Relaxed point defects in Hf2BBi (P63/mmc)

Each is one defect in a periodic cell, named by the atoms that it adds and removes. Nearby atoms may have rearranged, and its site needn't be the most stable one. Unless it was free, the lattice is the bulk crystal's, which may come from another functional.

One interstitial H atom (B14Bi14HHf28), relaxed in r2SCAN with the lattice free:
57
Lattice="7.0515 6.1068 0 1.7629 -9.1602 0 0 0 -14.3091" pbc="T T T"
B 3.518 -6.11 -14.299
B 5.278 -3.052 -14.299
B 8.798 -3.061 -14.301
B 1.756 -3.047 -14.301
B 3.524 -0.003 -14.299
B 7.042 -0.009 -14.299
B 5.289 3.044 -14.301
Hf 1.743 -5.084 -13.098
Hf 5.295 -5.087 -13.098
Hf 3.519 -2.028 -13.083
Hf 7.034 -2.045 -13.083
Hf 1.754 0.999 -13.098
Hf 5.291 1.008 -13.083
Hf 7.044 4.068 -13.083
Bi 1.758 -7.129 -10.731
Bi 3.517 -4.077 -10.731
Bi 7.043 -4.077 -10.722
Bi 1.754 -1.02 -10.722
Bi 5.281 -1.021 -10.718
Bi 3.517 2.035 -10.731
Bi 7.046 2.032 -10.722
Hf 1.758 -5.094 -8.37
Hf 5.279 -5.094 -8.37
Hf 3.518 -2.038 -8.369
Hf 7.043 -2.041 -8.369
Hf 1.756 1.017 -8.37
Hf 5.283 1.014 -8.369
Hf 7.044 4.068 -8.37
B 3.518 -6.11 -7.15
B 1.757 -3.057 -7.149
B 5.281 -3.057 -7.15
B 8.807 -3.056 -7.149
B 3.519 -0.004 -7.15
B 7.044 -0.004 -7.15
B 5.281 3.049 -7.149
Hf 1.758 -7.127 -5.927
Hf 3.518 -4.078 -5.927
Hf 7.045 -4.077 -5.932
Hf 1.754 -1.021 -5.932
Hf 5.281 -1.021 -5.931
Hf 3.516 2.034 -5.927
Hf 7.046 2.033 -5.932
Bi 1.747 -5.084 -3.576
Bi 5.293 -5.09 -3.576
Bi 3.516 -2.028 -3.58
Bi 7.036 -2.047 -3.58
Bi 1.752 1.003 -3.576
Bi 5.292 1.011 -3.58
Bi 7.044 4.068 -3.575
H 3.518 -6.11 -1.322
Hf 1.711 -7.157 -1.214
Hf 7.04 -4.079 -1.21
Hf 3.516 -4.022 -1.214
Hf 1.754 -1.015 -1.21
Hf 5.281 -1.021 -1.211
Hf 3.565 2.008 -1.214
Hf 7.05 2.03 -1.21

One interstitial S atom (B18Bi18Hf36S), relaxed in r2SCAN with the lattice free:
73
Lattice="5.321 9.2163 0 5.321 -9.2163 0 0 0 -14.3767" pbc="T T T"
B 5.323 -9.21 -14.37
B 3.578 0.016 -14.346
B 7.067 0.016 -14.346
B 1.798 3.098 -14.346
B 5.323 3.078 -14.343
B 8.847 3.098 -14.346
B 3.543 6.12 -14.346
B 7.102 6.12 -14.346
Hf 1.818 1.055 -13.175
Hf 8.827 1.055 -13.175
Hf 5.323 7.125 -13.175
Hf 5.323 -5.071 -13.131
Hf 3.586 -2.064 -13.131
Hf 7.059 -2.064 -13.131
Hf 5.323 1.047 -13.128
Hf 3.563 4.094 -13.128
Hf 7.082 4.094 -13.128
Bi 5.323 -7.168 -10.805
Bi 3.551 -4.089 -10.785
Bi 7.094 -4.089 -10.785
Bi 1.77 -1.015 -10.805
Bi 5.323 -1.021 -10.785
Bi 8.875 -1.015 -10.805
Bi 3.532 2.044 -10.791
Bi 7.113 2.044 -10.791
Bi 5.323 5.146 -10.791
Hf 5.323 1.007 -8.468
Hf 3.529 4.113 -8.468
Hf 7.116 4.113 -8.468
Hf 5.323 -5.121 -8.433
Hf 3.543 -2.039 -8.434
Hf 7.102 -2.039 -8.434
Hf 1.774 1.029 -8.426
Hf 8.871 1.029 -8.426
Hf 5.323 7.175 -8.426
B 5.323 3.078 -7.312
B 5.323 -9.21 -7.197
B 3.552 -6.136 -7.226
B 7.093 -6.136 -7.226
B 1.779 -3.064 -7.226
B 5.323 -3.066 -7.22
B 8.866 -3.064 -7.226
B 3.549 0.002 -7.226
B 7.096 0.002 -7.226
Hf 3.597 2.082 -6.058
Hf 7.048 2.082 -6.058
Hf 5.323 5.07 -6.058
Hf 5.323 -7.166 -5.977
Hf 3.551 -4.089 -6.005
Hf 7.094 -4.089 -6.005
Hf 1.772 -1.016 -5.977
Hf 5.323 -1.021 -6.005
Hf 8.873 -1.016 -5.977
Bi 2.01 1.166 -3.694
Bi 8.635 1.166 -3.694
Bi 5.323 6.903 -3.694
Bi 5.323 -5.131 -3.637
Bi 3.534 -2.034 -3.637
Bi 7.111 -2.034 -3.637
Bi 5.323 0.997 -3.636
Bi 3.521 4.118 -3.636
Bi 7.124 4.118 -3.636
S 5.323 -9.21 -1.88
Hf 5.323 -6.908 -1.191
Hf 3.555 -4.087 -1.22
Hf 7.09 -4.087 -1.22
Hf 1.995 -1.145 -1.191
Hf 8.65 -1.145 -1.191
Hf 5.323 -1.026 -1.22
Hf 3.58 2.072 -1.202
Hf 7.065 2.072 -1.202
Hf 5.323 5.09 -1.202
B 5.323 -3.066 -0.008

One interstitial N atom (B18Bi18Hf36N), relaxed in r2SCAN with the lattice free:
73
Lattice="5.296 9.173 0 5.296 -9.173 0 0 0 -14.3434" pbc="T T T"
Hf 5.298 -5.077 -13.165
Hf 3.549 -2.05 -13.165
Hf 7.046 -2.05 -13.165
Hf 5.298 1.015 -13.151
Hf 3.53 4.077 -13.151
Hf 7.066 4.077 -13.151
Hf 1.764 1.017 -13.138
Hf 8.831 1.017 -13.138
Hf 5.298 7.136 -13.138
Bi 5.298 -7.045 -10.834
Bi 3.529 -4.08 -10.785
Bi 7.066 -4.08 -10.785
Bi 1.846 -1.066 -10.834
Bi 8.749 -1.066 -10.834
Bi 5.298 -1.017 -10.785
Bi 3.54 2.042 -10.782
Bi 7.055 2.042 -10.782
Bi 5.298 5.086 -10.782
N 0.002 -0.001 -8.612
Hf 5.298 -5.084 -8.405
Hf 3.544 -2.046 -8.405
Hf 7.051 -2.046 -8.405
Hf 1.804 1.039 -8.416
Hf 5.298 1.007 -8.411
Hf 8.791 1.039 -8.416
Hf 3.523 4.081 -8.411
Hf 7.072 4.081 -8.411
Hf 5.298 7.091 -8.416
B 3.535 -6.113 -7.177
B 7.06 -6.113 -7.177
B 1.772 -3.058 -7.177
B 5.298 -3.059 -7.178
B 8.823 -3.058 -7.177
B 3.534 -0.005 -7.177
B 7.061 -0.005 -7.177
B 5.298 3.057 -7.2
B 0.002 -0.001 -7.097
Hf 3.54 -4.074 -5.962
Hf 7.055 -4.074 -5.962
Hf 5.298 -1.029 -5.962
Hf 3.549 2.047 -5.965
Hf 7.046 2.047 -5.965
Hf 5.298 5.076 -5.965
Hf 5.298 -7.083 -5.939
Hf 1.813 -1.047 -5.939
Hf 8.783 -1.047 -5.939
Bi 5.298 -5.097 -3.601
Bi 3.533 -2.04 -3.601
Bi 7.062 -2.04 -3.601
Bi 1.772 1.021 -3.609
Bi 5.298 1.022 -3.606
Bi 8.823 1.021 -3.609
Bi 3.535 4.074 -3.606
Bi 7.06 4.074 -3.606
Bi 5.298 7.128 -3.609
Hf 3.525 -4.082 -1.26
Hf 7.07 -4.082 -1.26
Hf 5.298 -1.012 -1.26
Hf 5.298 -7.135 -1.247
Hf 1.768 -1.021 -1.247
Hf 8.827 -1.021 -1.247
Hf 3.529 2.035 -1.245
Hf 7.066 2.035 -1.245
Hf 5.298 5.099 -1.245
B 5.298 -3.059 -0.061
B 3.531 -6.117 -0.032
B 1.766 -3.06 -0.032
B 0.002 -0.001 -0.023
B 3.533 0 -0.032
B 7.062 0 -0.032
B 1.768 3.056 -0.032
B 5.298 3.057 -0.028
B 3.533 6.113 -0.032

One interstitial O atom (B18Bi18Hf36O), relaxed in r2SCAN with the lattice free:
73
Lattice="5.2949 9.171 0 5.2949 -9.171 0 0 0 -14.3495" pbc="T T T"
B 0.002 -0.001 -14.306
Hf 5.296 1.031 -13.155
Hf 3.543 4.068 -13.155
Hf 7.05 4.068 -13.155
Hf 5.296 -5.07 -13.146
Hf 3.554 -2.052 -13.146
Hf 7.039 -2.052 -13.146
Hf 1.817 1.047 -13.137
Hf 8.776 1.047 -13.137
Hf 5.296 7.074 -13.137
Bi 5.296 -7.133 -10.801
Bi 3.535 -4.075 -10.785
Bi 7.058 -4.075 -10.785
Bi 1.768 -1.021 -10.801
Bi 5.296 -1.024 -10.785
Bi 8.825 -1.021 -10.801
Bi 3.535 2.039 -10.786
Bi 7.058 2.039 -10.786
Bi 5.296 5.09 -10.786
Hf 5.296 -5.094 -8.43
Hf 3.533 -2.04 -8.43
Hf 7.06 -2.04 -8.43
Hf 1.768 1.019 -8.435
Hf 5.296 1.012 -8.443
Hf 8.825 1.019 -8.435
Hf 3.526 4.078 -8.443
Hf 7.066 4.078 -8.443
Hf 5.296 7.13 -8.435
B 3.532 -6.114 -7.216
B 1.768 -3.058 -7.216
B 5.296 -3.058 -7.204
B 0.002 -0.001 -7.21
B 3.532 -0.002 -7.216
B 7.06 -0.002 -7.216
B 1.766 3.057 -7.216
B 5.296 3.056 -7.236
B 3.53 6.113 -7.216
Hf 5.296 -7.134 -5.987
Hf 3.531 -4.077 -5.991
Hf 7.062 -4.077 -5.991
Hf 1.767 -1.02 -5.987
Hf 5.296 -1.019 -5.991
Hf 8.826 -1.02 -5.987
Hf 3.544 2.044 -6.004
Hf 7.049 2.044 -6.004
Hf 5.296 5.079 -6.004
Bi 1.841 1.061 -3.676
Bi 8.752 1.061 -3.676
Bi 5.296 7.045 -3.676
Bi 5.296 -5.095 -3.62
Bi 3.533 -2.04 -3.62
Bi 7.06 -2.04 -3.62
Bi 5.296 1.016 -3.623
Bi 3.53 4.076 -3.623
Bi 7.063 4.076 -3.623
O 0.002 -0.001 -1.466
Hf 3.526 -4.08 -1.252
Hf 7.067 -4.08 -1.252
Hf 5.296 -1.014 -1.252
Hf 5.296 -7.062 -1.23
Hf 1.829 -1.056 -1.23
Hf 8.764 -1.056 -1.23
Hf 3.536 2.039 -1.243
Hf 7.057 2.039 -1.243
Hf 5.296 5.089 -1.243
B 3.533 -6.106 -0.015
B 7.06 -6.106 -0.015
B 1.775 -3.061 -0.015
B 5.296 -3.058 -0.038
B 8.818 -3.061 -0.015
B 3.538 -0.007 -0.015
B 7.054 -0.007 -0.015
B 5.296 3.056 -0.03

One interstitial He atom (B18Bi18HeHf36), relaxed in r2SCAN with the lattice free:
73
Lattice="5.2968 9.1743 0 5.2865 -9.1684 0.0119 -0.0161 0.0093 -14.3705" pbc="T T T"
B -0.01 0.005 -14.357
B 3.516 0.015 -14.352
B 5.284 3.065 -14.357
B 7.041 6.122 -14.352
Hf 5.269 -5.039 -13.182
Hf 6.998 -2.044 -13.182
Hf 3.504 -2.023 -13.134
Hf 1.75 1.033 -13.132
Hf 5.289 1.034 -13.133
Hf 8.812 1.028 -13.129
Hf 3.527 4.08 -13.146
Hf 7.046 4.076 -13.133
Hf 5.277 7.141 -13.132
Bi 5.409 -6.857 -10.846
Bi 3.49 -4.064 -10.765
Bi 7.06 -4.076 -10.76
Bi 8.643 -1.256 -10.846
Bi 1.739 -1.004 -10.757
Bi 5.264 -0.991 -10.765
Bi 3.558 2.018 -10.767
Bi 7.158 1.983 -10.751
Bi 5.328 5.083 -10.767
He 10.046 0.316 -9.616
Hf 5.29 -5.094 -8.356
Hf 3.55 -2.05 -8.382
Hf 7.057 -2.035 -8.356
Hf 1.826 1.034 -8.374
Hf 5.31 1.029 -8.377
Hf 3.544 4.07 -8.386
Hf 7.061 4.061 -8.377
Hf 5.314 7.076 -8.374
Hf 8.761 1.058 -8.31
B 1.774 -3.065 -7.164
B 0.019 -0.011 -7.162
B 3.541 -0.004 -7.164
B 1.774 3.061 -7.157
B 5.296 3.058 -7.157
B 3.533 6.107 -7.157
B 3.523 -6.109 -7.131
B 5.293 -3.056 -7.14
B 7.052 0.004 -7.131
Hf 1.777 -1.026 -5.957
Hf 5.297 -7.135 -5.933
Hf 3.526 -4.072 -5.926
Hf 7.056 -4.074 -5.925
Hf 5.289 -1.018 -5.926
Hf 8.827 -1.02 -5.933
Hf 3.541 2.038 -5.94
Hf 7.039 2.052 -5.911
Hf 5.302 5.089 -5.94
Bi 5.291 -5.105 -3.573
Bi 3.525 -2.035 -3.568
Bi 7.066 -2.03 -3.573
Bi 1.772 1.012 -3.571
Bi 5.292 1.019 -3.569
Bi 8.827 1.02 -3.567
Bi 3.536 4.074 -3.578
Bi 7.06 4.081 -3.569
Bi 5.306 7.133 -3.571
Hf 5.297 -7.133 -1.204
Hf 3.508 -4.079 -1.223
Hf 7.059 -4.076 -1.226
Hf 1.771 -1.023 -1.2
Hf 5.286 -0.999 -1.223
Hf 8.826 -1.021 -1.204
Hf 3.536 2.037 -1.211
Hf 7.065 2.037 -1.211
Hf 5.301 5.093 -1.211
B 3.527 -6.119 0.007
B 5.272 -3.044 -0.035
B 7.062 0.004 0.007
B 1.773 3.06 -0.006
B 3.533 6.108 -0.006

One interstitial Fe atom (B18Bi18FeHf36, net moment 1.7 μB), relaxed in r2SCAN with the lattice free:
73
Lattice="5.3188 9.2125 0 5.3188 -9.2125 0 0 0 -14.303" pbc="T T T"
B 5.32 -3.058 -14.299
B 3.568 0.025 -14.284
B 7.072 0.025 -14.284
B 1.796 3.096 -14.284
B 8.845 3.096 -14.284
B 3.548 6.13 -14.284
B 7.093 6.13 -14.284
B 5.32 3.084 -14.25
Hf 5.32 -5.085 -13.075
Hf 3.565 -2.045 -13.075
Hf 7.076 -2.045 -13.075
Hf 1.759 1.028 -13.136
Hf 8.882 1.028 -13.136
Hf 5.32 7.196 -13.136
Hf 5.32 1.027 -13.048
Hf 3.539 4.112 -13.048
Hf 7.101 4.112 -13.048
Bi 5.32 -7.164 -10.745
Bi 3.559 -4.075 -10.727
Bi 7.082 -4.075 -10.727
Bi 1.764 -1.005 -10.745
Bi 5.32 -1.024 -10.727
Bi 8.877 -1.005 -10.745
Bi 3.527 2.048 -10.736
Bi 7.114 2.048 -10.736
Bi 5.32 5.154 -10.736
Hf 5.32 -5.108 -8.38
Hf 3.545 -2.033 -8.38
Hf 7.096 -2.033 -8.38
Hf 1.771 1.034 -8.374
Hf 5.32 1.017 -8.406
Hf 8.87 1.034 -8.374
Hf 3.53 4.117 -8.406
Hf 7.11 4.117 -8.406
Hf 5.32 7.182 -8.374
B 5.32 -9.2 -7.151
B 3.553 -6.127 -7.169
B 7.088 -6.127 -7.169
B 1.779 -3.054 -7.169
B 5.32 -3.058 -7.163
B 8.862 -3.054 -7.169
B 3.546 0.007 -7.169
B 7.094 0.007 -7.169
B 5.32 3.084 -7.225
Hf 3.579 2.078 -5.992
Hf 7.062 2.078 -5.992
Hf 5.32 5.095 -5.992
Hf 5.32 -7.156 -5.928
Hf 3.548 -4.081 -5.948
Hf 7.093 -4.081 -5.948
Hf 1.772 -1.009 -5.928
Hf 5.32 -1.011 -5.948
Hf 8.869 -1.009 -5.928
Bi 5.32 -5.097 -3.609
Bi 3.555 -2.038 -3.609
Bi 7.086 -2.038 -3.609
Bi 5.32 1.036 -3.584
Bi 1.994 1.163 -3.634
Bi 8.647 1.163 -3.634
Bi 3.547 4.108 -3.584
Bi 7.094 4.108 -3.584
Bi 5.32 6.925 -3.634
Fe 5.32 -9.2 -2.596
Hf 5.32 -7.006 -1.221
Hf 3.56 -4.074 -1.217
Hf 7.081 -4.074 -1.217
Hf 1.902 -1.084 -1.221
Hf 8.739 -1.084 -1.221
Hf 5.32 -1.025 -1.217
Hf 3.579 2.078 -1.186
Hf 7.062 2.078 -1.186
Hf 5.32 5.095 -1.186
B 5.32 -9.2 -0.184

One interstitial Al atom (AlB18Bi18Hf36), relaxed in r2SCAN with the lattice free:
73
Lattice="5.3365 9.243 0 5.3365 -9.243 0 0 -0.0001 -14.237" pbc="T T T"
B 5.338 3.08 -14.149
Hf 5.338 -5.147 -13.054
Hf 3.55 -2.05 -13.054
Hf 7.127 -2.05 -13.054
Hf 1.775 1.023 -13.061
Hf 8.901 1.023 -13.061
Hf 5.338 7.194 -13.061
Hf 5.338 0.992 -13.002
Hf 3.53 4.124 -13.002
Hf 7.146 4.124 -13.002
Bi 5.338 -7.198 -10.696
Bi 3.58 -4.097 -10.696
Bi 7.096 -4.097 -10.696
Bi 5.338 -1.052 -10.696
Bi 1.774 -1.024 -10.696
Bi 8.902 -1.024 -10.696
Bi 3.547 2.046 -10.696
Bi 7.129 2.046 -10.696
Bi 5.338 5.148 -10.696
Hf 5.338 0.992 -8.39
Hf 3.53 4.124 -8.39
Hf 7.146 4.124 -8.39
Hf 5.338 -5.147 -8.338
Hf 3.55 -2.05 -8.338
Hf 7.127 -2.05 -8.338
Hf 1.775 1.023 -8.331
Hf 8.901 1.023 -8.331
Hf 5.338 7.194 -8.331
B 5.338 3.08 -7.243
B 3.566 -6.16 -7.133
B 7.11 -6.16 -7.133
B 1.786 -3.078 -7.133
B 5.338 -3.082 -7.13
B 8.89 -3.078 -7.133
B 0.002 -0.001 -7.134
B 3.558 -0.008 -7.133
B 7.118 -0.008 -7.133
Hf 3.617 2.086 -5.994
Hf 7.059 2.086 -5.994
Hf 5.338 5.067 -5.994
Hf 5.338 -7.2 -5.869
Hf 3.562 -4.107 -5.914
Hf 7.114 -4.107 -5.914
Hf 1.772 -1.023 -5.869
Hf 5.338 -1.032 -5.914
Hf 8.904 -1.023 -5.869
Bi 5.338 -5.138 -3.577
Bi 3.558 -2.054 -3.577
Bi 7.118 -2.054 -3.577
Al 0.002 -0.001 -3.577
Bi 5.338 1.018 -3.577
Bi 2.174 1.253 -3.577
Bi 8.502 1.253 -3.577
Bi 3.553 4.111 -3.577
Bi 7.123 4.111 -3.577
Bi 5.338 6.733 -3.577
Hf 5.338 -7.2 -1.286
Hf 1.772 -1.023 -1.286
Hf 8.904 -1.023 -1.286
Hf 3.562 -4.107 -1.241
Hf 7.114 -4.107 -1.241
Hf 5.338 -1.032 -1.241
Hf 3.617 2.086 -1.161
Hf 7.059 2.086 -1.161
Hf 5.338 5.067 -1.161
B 3.566 -6.16 -0.022
B 7.11 -6.16 -0.022
B 1.786 -3.078 -0.022
B 5.338 -3.082 -0.025
B 8.89 -3.078 -0.022
B 0.002 -0.001 -0.021
B 3.558 -0.008 -0.022
B 7.118 -0.008 -0.022

One interstitial F atom (B18Bi18FHf36), relaxed in r2SCAN with the lattice free:
73
Lattice="5.2868 9.157 0 5.2868 -9.157 0 0 0 -14.4203" pbc="T T T"
B 0.002 -0.001 -14.139
Hf 5.288 -5.089 -13.208
Hf 3.525 -2.036 -13.208
Hf 7.051 -2.036 -13.208
Hf 1.791 1.032 -13.172
Hf 5.288 1.02 -13.213
Hf 8.785 1.032 -13.172
Hf 3.529 4.067 -13.213
Hf 7.048 4.067 -13.213
Hf 5.288 7.089 -13.172
Bi 5.288 -7.109 -10.811
Bi 3.529 -4.069 -10.84
Bi 7.048 -4.069 -10.84
Bi 1.776 -1.026 -10.811
Bi 5.288 -1.022 -10.84
Bi 8.801 -1.026 -10.811
Bi 3.539 2.041 -10.822
Bi 7.038 2.041 -10.822
Bi 5.288 5.072 -10.822
Hf 5.288 -5.088 -8.459
Hf 3.526 -2.036 -8.459
Hf 7.05 -2.036 -8.459
Hf 1.765 1.017 -8.459
Hf 5.288 0.99 -8.487
Hf 8.812 1.017 -8.459
Hf 3.503 4.082 -8.487
Hf 7.074 4.082 -8.487
Hf 5.288 7.12 -8.459
B 5.288 3.051 -7.316
B 3.528 -6.103 -7.243
B 7.048 -6.103 -7.243
B 1.767 -3.053 -7.243
B 5.288 -3.053 -7.233
B 8.809 -3.053 -7.243
B 0.002 -0.001 -7.226
B 3.528 -0.004 -7.243
B 7.049 -0.004 -7.243
Hf 3.564 2.055 -6.062
Hf 7.013 2.055 -6.062
Hf 5.288 5.043 -6.062
Hf 5.288 -7.125 -5.999
Hf 3.535 -4.066 -6.011
Hf 7.042 -4.066 -6.011
Hf 1.762 -1.018 -5.999
Hf 5.288 -1.028 -6.011
Hf 8.814 -1.018 -5.999
Bi 1.96 1.13 -3.727
Bi 8.616 1.13 -3.727
Bi 5.288 6.894 -3.727
Bi 5.288 -5.142 -3.617
Bi 3.479 -2.009 -3.617
Bi 7.097 -2.009 -3.617
Bi 5.288 0.974 -3.637
Bi 3.489 4.09 -3.637
Bi 7.087 4.09 -3.637
F 0.002 -0.001 -2.165
Hf 5.288 -7.15 -1.184
Hf 3.529 -4.069 -1.238
Hf 7.047 -4.069 -1.238
Hf 1.741 -1.005 -1.184
Hf 5.288 -1.022 -1.238
Hf 8.836 -1.005 -1.184
Hf 3.53 2.036 -1.228
Hf 7.046 2.036 -1.228
Hf 5.288 5.081 -1.227
B 3.532 -6.101 -0.008
B 7.045 -6.101 -0.008
B 1.771 -3.051 -0.008
B 5.288 -3.053 -0.015
B 8.806 -3.051 -0.008
B 3.527 -0.009 -0.008
B 7.049 -0.009 -0.008
B 5.288 3.051 -0.012

One interstitial C atom (B18Bi18CHf36), relaxed in r2SCAN with the lattice free:
73
Lattice="5.4142 9.1898 -0.052 5.2515 -9.0958 0 0.0715 0.0413 -14.3226" pbc="T T T"
B 7.168 0.092 -14.353
B 10.725 0.134 -14.373
B 8.983 3.152 -14.373
B 7.225 6.19 -14.37
B 7.116 -6.001 -14.332
B 5.364 -2.969 -14.335
B 3.614 0.061 -14.335
B 5.413 3.13 -14.348
B 3.669 6.15 -14.348
Hf 7.223 4.149 -13.151
Hf 5.457 7.208 -13.151
Hf 5.345 -5 -13.105
Hf 3.597 -1.969 -13.102
Hf 7.149 -1.935 -13.127
Hf 1.847 1.06 -13.105
Hf 5.403 1.09 -13.127
Hf 8.953 1.123 -13.14
Hf 3.644 4.122 -13.107
Bi 5.54 5.216 -10.873
Bi 7.11 -3.97 -10.774
Bi 5.351 -0.956 -10.762
Bi 8.904 -0.928 -10.793
Bi 3.621 2.073 -10.774
Bi 7.152 2.106 -10.793
Bi 5.297 -7.052 -10.722
Bi 3.584 -4.027 -10.733
Bi 1.809 -0.952 -10.733
Hf 3.929 4.286 -8.597
Hf 3.561 -1.99 -8.376
Hf 7.104 -1.966 -8.407
Hf 5.353 1.066 -8.407
Hf 8.845 1.061 -8.399
Hf 7.213 4.132 -8.427
Hf 5.437 7.208 -8.427
Hf 5.285 -5.101 -8.305
Hf 1.729 1.058 -8.305
B 2.273 3.33 -7.693
B 1.798 -3.008 -7.157
B 5.339 -3.033 -7.165
B 3.547 0.071 -7.165
B 7.096 0.051 -7.184
B 10.634 0.074 -7.166
B 5.434 3.127 -7.217
B 8.885 3.103 -7.166
B 3.677 6.169 -7.217
C 6.623 -6.286 -6.711
Hf 7.148 -4.046 -6.035
Hf 5.33 -0.968 -5.961
Hf 8.872 -0.968 -5.962
Hf 3.574 2.144 -6.035
Hf 7.101 2.099 -5.962
Hf 5.458 5.169 -5.992
Hf 3.523 -4.019 -5.924
Hf 1.785 -1.008 -5.924
Hf 5.039 -7.201 -5.781
Bi 5.292 -5.021 -3.569
Bi 3.553 -1.995 -3.579
Bi 7.098 -2.001 -3.616
Bi 1.801 1.024 -3.569
Bi 5.32 1.079 -3.616
Bi 3.6 4.096 -3.617
Bi 7.162 4.13 -3.602
Bi 5.41 7.165 -3.602
Bi 8.801 1.035 -3.534
Hf 5.368 5.117 -1.258
Hf 5.265 -7.07 -1.234
Hf 3.507 -4.041 -1.221
Hf 7.063 -4.007 -1.236
Hf 1.758 -1.011 -1.221
Hf 5.31 -0.98 -1.244
Hf 8.864 -0.963 -1.25
Hf 3.565 2.051 -1.236
Hf 7.102 2.089 -1.25
